Relaxed structures from a DFT study of the reaction O-SiMe3* + ZrCl4 → O-ZrCl3* + SiMe3Cl (inhibitor's displacement; following O-H* + SiMe3(NMe2) → O-SiMe3* + HNMe2; the grafted Si is bonded to one O of the surface) on α-cristobalite SiO2(101) with 4.9 single silanols per nm²

They can include metastable forms and reference structures, such as a clean host or a free molecule. Learned potentials proposed many of the starting structures, and made any amorphous part.

A slab (Cl3H15O64Si32Zr), relaxed in r2SCAN+rVV10 with the first 40 atoms held:
115
Lattice="12.8567 0 0 -2.0524 12.6918 0 0 0 25" pbc="T T F"
H 7.08 2.814 6
H 3.353 5.987 6
H -0.375 9.16 6
H 8.755 12.333 6
H 1.73 0.184 6.474
H 10.859 3.357 6.474
H 7.132 6.53 6.474
H 3.405 9.703 6.474
O 5.86 1.102 7.332
O 2.133 4.275 7.332
O 11.262 7.448 7.332
O 7.535 10.621 7.332
Si 6.589 2.542 7.355
Si 2.862 5.715 7.355
Si -0.866 8.888 7.355
Si 8.264 12.061 7.355
Si 2.254 0.294 7.843
O 9.266 0.518 7.774
Si 11.383 3.467 7.843
O 5.539 3.691 7.774
Si 7.656 6.64 7.843
O 1.812 6.864 7.774
Si 3.929 9.813 7.843
O 10.942 10.037 7.774
O 0 2.816 7.898
O 9.129 5.989 7.898
O 5.402 9.162 7.898
O 1.675 12.335 7.898
Si 5.232 0.017 8.345
O 2.383 1.84 8.29
Si 1.505 3.19 8.345
O 11.512 5.013 8.29
Si 10.634 6.363 8.345
O 7.785 8.186 8.29
Si 6.907 9.536 8.345
O 4.058 11.358 8.29
O 7.806 2.577 8.414
O 4.078 5.75 8.414
O 0.351 8.923 8.414
O 9.48 12.096 8.414
Si 1.645 8.063 8.845
Si 9.105 1.718 8.857
O 10.408 2.672 8.865
Si 5.378 4.895 8.856
O 6.682 5.847 8.864
O 2.952 9.016 8.867
Si 10.783 11.238 8.853
O -0.774 12.197 8.862
O 5.23 0.655 9.831
O 1.529 3.832 9.82
O 10.648 7.002 9.824
O 6.966 10.165 9.828
O 1.402 7.46 10.322
O 8.909 1.153 10.362
O 5.186 4.362 10.37
O 10.619 10.662 10.352
O 0.071 2.155 11.224
O 5.504 8.481 11.21
Si 4.576 0.408 11.283
Si 0.854 3.573 11.257
O 9.242 5.313 11.257
Si 10.001 6.747 11.277
Si 6.312 9.884 11.269
O 1.74 11.682 11.259
O -0.169 4.773 11.593
O 8.972 7.939 11.629
O 5.277 11.088 11.588
O 3.587 1.614 11.68
Si 1.916 7.645 11.84
Si 9.399 1.34 11.898
Si 5.665 4.557 11.908
Si 11.088 10.872 11.89
O 3.393 7.011 11.995
O 10.874 0.737 12.12
O 7.136 3.943 12.124
O 2.063 9.211 12.208
O -0.302 10.248 12.156
O 9.485 2.896 12.312
Si 4.901 7.475 12.326
O -1.645 12.44 12.26
O 5.769 0.38 12.384
Si 12.421 1.118 12.369
O 2.012 3.591 12.38
Si 8.683 4.296 12.396
O 5.765 6.113 12.35
O 11.176 6.779 12.386
O 7.439 9.889 12.421
Si 1.255 10.598 12.367
Si 5.043 12.223 12.704
O 8.362 0.512 12.842
Si 3.344 2.776 12.794
O 4.62 3.765 12.85
Si -0.384 5.889 12.751
O 0.906 6.868 12.832
Si 8.792 9.063 12.794
O 10.021 10.111 12.823
O 5.018 8.336 13.707
O -0.226 1.816 13.826
O 1.631 11.209 13.822
O 8.862 4.995 13.854
H 5.023 10.486 14.143
O 4.684 11.399 14.112
H 0.632 1.689 14.249
O 2.993 2.157 14.248
H 9.758 5.02 14.216
O -0.733 5.167 14.164
H -0.378 4.284 14.318
H 8.455 7.45 14.304
O 8.675 8.385 14.251
H 4.616 8.031 14.526
H 3.722 1.945 14.849
Zr 2.684 11.572 15.398
Cl 5.637 1.098 15.659
Cl 3.605 9.59 16.346
Cl 0.928 11.878 16.923
